Relaxed point defects in C3Sc2Al2 (R-3m)

Each is one defect in a periodic cell, named by the atoms that it adds and removes. Nearby atoms may have rearranged, and its site needn't be the most stable one. Unless it was free, the lattice is the bulk crystal's, which may come from another functional.

One Al vacancy (Al17C27Sc18), relaxed in r2SCAN:
62
Lattice="-1.6879 4.8727 -8.548 -3.3759 3.8981 8.548 16.8795 -13.6435 8.548" pbc="T T T"
Al 3.372 -0.009 -3.405
C 5.058 -1.001 -2.97
C -0.025 1.971 -2.97
C -1.688 4.873 -2.699
Sc 6.732 -1.96 -1.262
Sc 1.685 0.973 -1.213
Sc -0.032 3.901 -1.241
C 5.071 -2.919 0.032
C 8.44 -2.927 -0.017
C 3.378 0.005 0.006
C -1.686 2.917 0.033
C -3.381 5.852 0.033
Sc 6.749 -3.893 1.237
Sc 5.066 -0.979 1.237
Sc 11.831 -6.829 1.271
Sc -1.685 4.874 1.261
Sc 1.611 -0.935 1.358
Sc -0.004 1.862 1.358
C 13.424 -7.751 2.867
C 8.443 -4.872 2.941
C 1.772 1.023 2.872
C 3.375 -1.949 2.957
C 6.754 -1.948 2.951
C 0 3.898 2.957
Al 10.13 -5.846 3.414
Al 5.067 -2.922 3.412
Al 8.45 -2.927 3.406
Al 3.38 0.011 3.41
Al -1.699 2.917 3.409
Al 1.699 2.922 3.41
Al -3.387 5.841 3.409
Al 15.192 -10.561 4.989
Al 13.642 -7.875 4.989
Al 1.552 0.896 4.995
Al 10.132 -7.801 5.144
Al 8.438 -4.867 5.144
Al 3.366 -1.948 5.143
Al 6.761 -1.944 5.143
C 11.847 -8.763 5.577
C 10.129 -5.847 5.587
C 5.066 -2.922 5.603
C 8.462 -2.9 5.577
C 3.35 0.008 5.578
C -1.681 2.891 5.578
Sc 13.543 -9.723 7.288
Sc 11.847 -6.833 7.292
Sc 6.745 -3.908 7.306
Sc 10.133 -3.865 7.292
Sc 5.052 -0.975 7.306
Sc -0.014 1.919 7.307
C 8.437 -4.871 8.531
C 6.75 -1.95 8.545
C -3.374 3.899 8.541
C 3.381 -1.949 8.554
Sc 11.817 -8.754 9.819
Sc 5.051 -2.931 9.831
Sc 10.2 -5.805 9.878
C 11.815 -6.913 11.415
C 13.503 -9.746 11.492
C 6.754 -3.895 11.489
Al 8.442 -4.862 11.954
Al 13.511 -9.741 13.694
